Relaxed surfaces of Bi2FeGaO6 (R3)

Miller indices refer to the conventional cell with roughly a = 5.6 Å, c = 13.8 Å. A slab's termination, or an adsorbate's site, needn't be the most stable one. Unless it was free, the lattice is the bulk crystal's, which may come from another functional.

A (01-12) slab (8 Bi, 4 Fe, 4 Ga and 24 O atoms), relaxed in r2SCAN+U with the first 20 atoms held:
40
Lattice="5.5623 0 0 0 5.6253 0 0 0 28.4661" pbc="T T F"
O 5.207 2.343 11.185
O 3.131 5.158 11.222
Bi 0 0.125 11.511
Bi 2.781 2.924 11.501
O 1.506 1.205 12.821
O 1.303 4.043 12.826
O 4.412 0.854 13.326
Fe 0 2.653 13.268
O 3.909 3.697 13.324
Ga 2.781 5.443 13.253
O 2.426 5.218 15.14
O 0.35 2.408 15.177
Bi 0 0.174 15.456
Bi 2.781 3 15.466
O 4.085 1.293 16.781
O 4.287 4.08 16.776
Ga 0 2.693 17.208
Fe 2.781 5.528 17.223
O 1.128 0.947 17.279
O 1.631 3.729 17.281
O 0.529 2.303 7.386
O 2.224 5.105 7.36
Bi 0.098 0.108 7.537
Bi 2.662 2.931 7.538
O 3.944 1.352 8.856
O 4.415 4.142 8.852
Ga 5.525 2.614 9.274
Fe 2.821 5.443 9.287
O 1.003 0.688 9.413
O 1.746 3.478 9.426
O 5.314 2.489 19.117
O 3.049 5.267 19.123
Bi 2.624 3.054 19.445
Bi 0.104 0.244 19.486
O 1.547 1.264 20.834
O 1.238 4.112 20.809
Fe 5.364 2.821 21.047
Ga 2.925 5.614 21.003
O 4.432 1.089 21.201
O 3.86 3.942 21.237

A (10-10) slab (16 Bi, 8 Fe, 8 Ga and 48 O atoms), relaxed in r2SCAN+U with the first 34 atoms held:
80
Lattice="5.5623 0 0 0 13.8556 0 0 0 26.7095" pbc="T T F"
Bi 0 0.001 10.9
Ga 0 3.877 10.9
Bi 0 6.945 10.9
Fe 0 10.777 10.9
O 1.631 2.984 11.432
O 3.909 9.888 11.451
O 4.287 2.984 12.047
O 1.303 9.888 12.057
O 0.35 5.27 12.405
O 5.207 12.221 12.434
Fe 2.781 1.54 12.506
Bi 2.781 4.619 12.506
Ga 2.781 8.495 12.506
Bi 2.781 11.563 12.506
O 4.412 7.603 13.037
O 1.128 0.651 13.057
O 4.085 0.651 13.663
O 1.506 7.603 13.653
O 2.426 2.984 14.04
O 3.131 9.888 14.01
Bi 0 2.326 14.112
Fe 0 6.159 14.112
Bi 0 9.238 14.112
Ga 0 13.114 14.112
O 1.631 12.221 14.643
O 3.909 5.27 14.662
O 1.303 5.27 15.269
O 4.287 12.221 15.259
O 0.35 0.651 15.616
O 5.207 7.603 15.645
Bi 2.781 0.001 15.718
Ga 2.781 3.877 15.718
Bi 2.781 6.945 15.718
Fe 2.781 10.777 15.718
O 5.431 2.674 6.563
O 0.089 9.591 6.568
Bi 5.299 4.491 7.6
Bi 0.265 11.424 7.582
O 3.237 4.705 7.84
O 2.323 11.646 7.844
Fe 5.365 1.409 7.859
Ga 0.18 8.373 7.874
O 3.765 0.545 8.24
O 1.749 7.523 8.237
O 4.366 7.494 8.726
O 1.213 0.535 8.759
Fe 2.76 5.979 9.135
Ga 2.796 12.908 9.134
O 5.198 2.939 9.212
O 0.379 9.868 9.198
Bi 2.656 2.176 9.31
Bi 2.877 9.118 9.303
O 1.066 5.258 9.814
O 4.475 12.214 9.805
O 4.065 5.303 10.499
O 1.536 12.258 10.506
O 3.088 0.7 10.794
O 2.478 7.641 10.814
O 4.529 3.018 16.136
O 0.996 9.946 16.132
O 1.763 2.962 17.127
O 3.341 5.253 17.11
O 2.201 12.184 17.112
O 3.8 9.889 17.174
Bi 5.531 4.508 17.338
Bi 0.02 11.452 17.327
Fe 5.532 1.298 17.523
Ga 0.051 8.247 17.505
O 1.624 7.285 17.825
O 3.96 0.296 17.883
O 1.253 0.484 18.642
O 4.349 7.444 18.611
O 4.899 2.875 18.691
Fe 2.93 6.241 18.718
O 0.659 9.774 18.654
Ga 2.633 13.129 18.7
Bi 2.777 2.742 19.118
Bi 2.783 9.68 19.132
O 2.498 4.735 19.679
O 3.023 11.695 19.711

A (0001) slab (12 Bi, 6 Fe, 6 Ga and 36 O atoms), relaxed in r2SCAN+U with the first 20 atoms held:
60
Lattice="5.5623 0 0 0 9.6342 0 0 0 27.5731" pbc="T T F"
Ga 2.781 1.606 11.849
Ga 0 6.423 11.849
O 4.412 2.137 12.741
O 1.506 2.752 12.741
O 5.207 4.745 12.741
O 1.631 6.954 12.741
O 4.287 7.569 12.741
O 2.426 9.562 12.741
Bi 0 0 13.399
Bi 2.781 4.817 13.399
Fe 0 3.211 14.185
Fe 2.781 8.029 14.185
O 0.35 1.504 15.074
O 3.909 3.762 15.074
O 1.303 4.368 15.074
O 3.131 6.321 15.074
O 1.128 8.579 15.074
O 4.085 9.185 15.074
Bi 2.781 1.606 15.725
Bi 0 6.423 15.725
Ga 5.562 3.207 7.955
Ga 2.781 8.024 7.955
O 5.08 1.529 8.182
O 1.693 3.627 8.182
O 4.351 4.463 8.183
O 2.298 6.346 8.182
O 4.475 8.444 8.182
O 1.569 9.281 8.183
Bi 2.779 1.602 8.79
Bi 5.56 6.419 8.79
Fe 2.78 4.814 9.425
Fe 5.561 9.631 9.425
O 3.903 0.499 10.483
O 1.263 1.185 10.482
O 3.174 3.127 10.483
O 1.121 5.316 10.483
O 4.044 6.002 10.482
O 0.393 7.944 10.483
Bi 0.001 3.21 11.085
Bi 2.782 8.027 11.085
Ga 0 0 16.429
Ga 2.781 4.817 16.429
O 1.719 0.416 17.367
O 4.344 1.281 17.367
O 2.283 3.122 17.367
O 4.5 5.233 17.367
O 1.562 6.098 17.367
O 5.064 7.94 17.367
Bi 0 3.212 18.163
Bi 2.781 8.03 18.163
Fe 2.782 1.607 18.764
Fe 0 6.424 18.764
O 3.618 0.035 19.674
O 1.002 1.668 19.674
O 3.724 3.117 19.674
O 0.837 4.852 19.674
O 3.783 6.485 19.674
O 0.943 7.934 19.674
Bi 0 0.001 20.514
Bi 2.782 4.818 20.514

A (10-14) slab (8 Bi, 4 Fe, 4 Ga and 24 O atoms), relaxed in r2SCAN+U with the first 16 atoms held:
40
Lattice="5.5623 0 0 0 7.911 0 0 0 25.6842" pbc="T T F"
O 3.131 0.031 11.183
O 2.426 4.024 11.181
Ga 2.781 5.907 11.436
Fe 2.781 1.936 11.458
Bi 0 3.698 11.757
Bi 0 7.644 11.77
O 1.128 1.864 12.501
O 4.412 5.817 12.47
O 1.506 6.317 12.83
O 4.085 2.356 12.855
O 5.207 0.024 13.993
O 0.35 3.942 13.995
Ga 0 1.907 14.248
Fe 0 5.847 14.27
Bi 2.781 3.644 14.582
Bi 2.781 7.609 14.569
O 3.831 1.94 7.757
O 0.387 4.029 8.441
O 5.224 7.804 8.61
Ga 5.428 2.087 8.73
Bi 3.074 0.087 8.78
Bi 2.707 3.728 8.905
Fe 5.546 5.867 8.966
O 1.606 1.867 9.518
O 3.849 5.734 9.712
O 4.317 2.405 10.23
O 1.222 6.231 10.256
O 1.635 1.788 15.325
O 3.88 5.729 15.295
O 4.263 2.312 15.651
O 1.222 6.4 15.688
Fe 2.864 1.827 16.901
O 3.121 7.773 16.873
O 2.543 3.963 16.967
Ga 3.513 5.68 17.153
Bi 0.912 7.35 17.588
O 5.175 5.408 17.904
O 1.704 1.836 18.348
Bi 1.156 4.005 18.618
O 2.249 5.968 18.563

A (1 0 -1 10) slab (16 Bi, 8 Fe, 8 Ga and 48 O atoms), relaxed in r2SCAN+U with the first 30 atoms held:
80
Lattice="5.5623 0 0 0 16.708 0 0 0 24.9811" pbc="T T F"
Bi 0 1.709 10.939
O 4.412 3.944 10.898
O 3.909 12.31 10.926
Bi 2.781 10.058 10.955
O 1.506 4.536 11.068
O 1.303 12.893 11.093
Ga 0 8.31 11.225
Fe 2.781 16.657 11.251
O 5.207 6.451 11.619
O 3.131 14.77 11.633
O 1.631 8.574 12.229
O 1.128 0.232 12.257
Bi 2.781 6.338 12.271
Bi 0 14.688 12.287
O 4.085 0.814 12.425
O 4.287 9.165 12.399
Fe 0 4.578 12.582
Ga 2.781 12.939 12.556
O 0.35 2.692 12.965
O 2.426 11.08 12.95
Bi 2.781 2.609 13.618
O 3.909 4.861 13.589
Bi 0 10.968 13.603
O 4.412 13.203 13.561
O 1.506 13.795 13.731
O 1.303 5.444 13.756
Ga 0 0.861 13.888
Fe 2.781 9.207 13.914
O 3.131 7.321 14.296
O 5.207 15.71 14.282
O 0.11 0.483 7.51
O 2.444 8.989 7.597
Fe 0.025 2.33 7.728
Ga 2.79 10.738 7.933
O 4.488 11.171 8.183
Bi 2.779 0.922 8.34
O 3.954 2.862 8.292
Bi 0.013 9.207 8.291
O 1.3 3.378 8.407
O 1.578 11.914 8.414
Fe 2.754 7.371 8.78
Ga 5.561 15.763 8.782
O 3.141 5.581 8.964
O 5.155 13.993 8.955
O 1.637 16.047 9.547
O 1.108 7.622 9.6
Bi 5.54 5.396 9.687
O 4.152 8.236 9.697
Fe 0.038 12.17 9.748
Bi 2.824 13.786 9.659
O 4.174 16.613 9.681
Ga 2.778 3.78 9.758
O 2.447 1.838 10.227
O 0.375 10.123 10.167
O 1.774 1.014 14.759
O 0.961 9.346 14.792
O 4.432 1.938 15.046
O 3.894 10.336 15.05
Bi 5.452 6.998 15.145
Bi 2.906 15.354 15.16
Ga 2.712 5.344 15.271
Fe 0.088 13.683 15.297
O 2.256 3.519 15.515
O 0.576 11.838 15.513
O 3.991 13.782 16.249
O 4.321 5.478 16.259
O 1.706 6.486 16.454
O 1.07 14.899 16.497
Fe 2.583 1.617 16.572
Ga 0.275 9.933 16.554
Bi 5.215 3.254 16.666
Bi 3.186 11.576 16.73
O 4.799 8.25 16.796
O 3.594 16.598 16.827
O 1.969 9.561 17.336
O 0.842 1.279 17.365
Bi 2.931 7.738 17.707
O 4.807 10.867 17.75
O 3.642 2.56 17.775
Bi 5.46 16.164 17.756

A (10-11) slab (12 Bi, 6 Fe, 6 Ga and 36 O atoms), relaxed in r2SCAN+U with the first 24 atoms held:
60
Lattice="5.6253 0 0 0.1252 9.6699 0 0 0 27.9474" pbc="T T F"
O 4.043 3.597 11.618
O 1.293 8.432 11.618
O 1.205 3.476 11.78
O 4.08 8.311 11.78
Bi 2.924 1.663 12.064
Bi 0.174 6.498 12.064
O 5.158 1.234 12.19
O 2.408 6.069 12.19
Ga 5.443 3.096 13.072
Ga 2.693 7.931 13.072
O 2.343 0.009 13.867
O 5.218 4.844 13.867
O 3.697 2.505 14.035
O 0.947 7.34 14.035
Bi 0.125 0.071 14.345
Bi 3 4.906 14.345
O 0.854 2.218 14.448
O 3.729 7.053 14.448
Fe 2.653 1.509 15.356
Fe 5.528 6.344 15.356
O 4.043 0.397 16.167
O 1.293 5.232 16.167
O 1.205 0.277 16.33
O 4.08 5.112 16.33
O 2.112 1.147 7.123
O 4.987 5.982 7.123
Bi 0.214 0.488 7.516
Bi 3.09 5.323 7.516
O 4.72 2.296 7.74
O 1.97 7.131 7.74
Ga 3.068 1.821 8.499
Ga 0.318 6.656 8.499
O 2.351 3.384 9.232
O 5.226 8.219 9.232
O 0.804 0.986 9.557
O 3.679 5.821 9.557
Bi 0.169 3.287 9.782
Bi 3.044 8.122 9.782
O 3.632 0.712 9.921
O 0.882 5.546 9.921
Fe 2.667 4.746 10.789
Fe 5.542 9.581 10.789
Bi 0.113 3.338 16.516
Bi 2.989 8.173 16.515
O 2.339 2.817 16.856
O 5.214 7.652 16.856
Ga 2.623 4.772 17.664
Ga 5.498 9.607 17.664
O 0.022 1.69 18.369
O 2.897 6.525 18.369
O 0.825 4.279 18.465
O 3.7 9.114 18.465
Bi 2.275 1.931 19.074
O 3.591 3.748 19.078
Bi 5.15 6.766 19.074
O 0.841 8.583 19.078
Fe 5.352 3.213 19.612
Fe 2.602 8.048 19.612
O 1.058 2.641 20.679
O 3.933 7.476 20.679
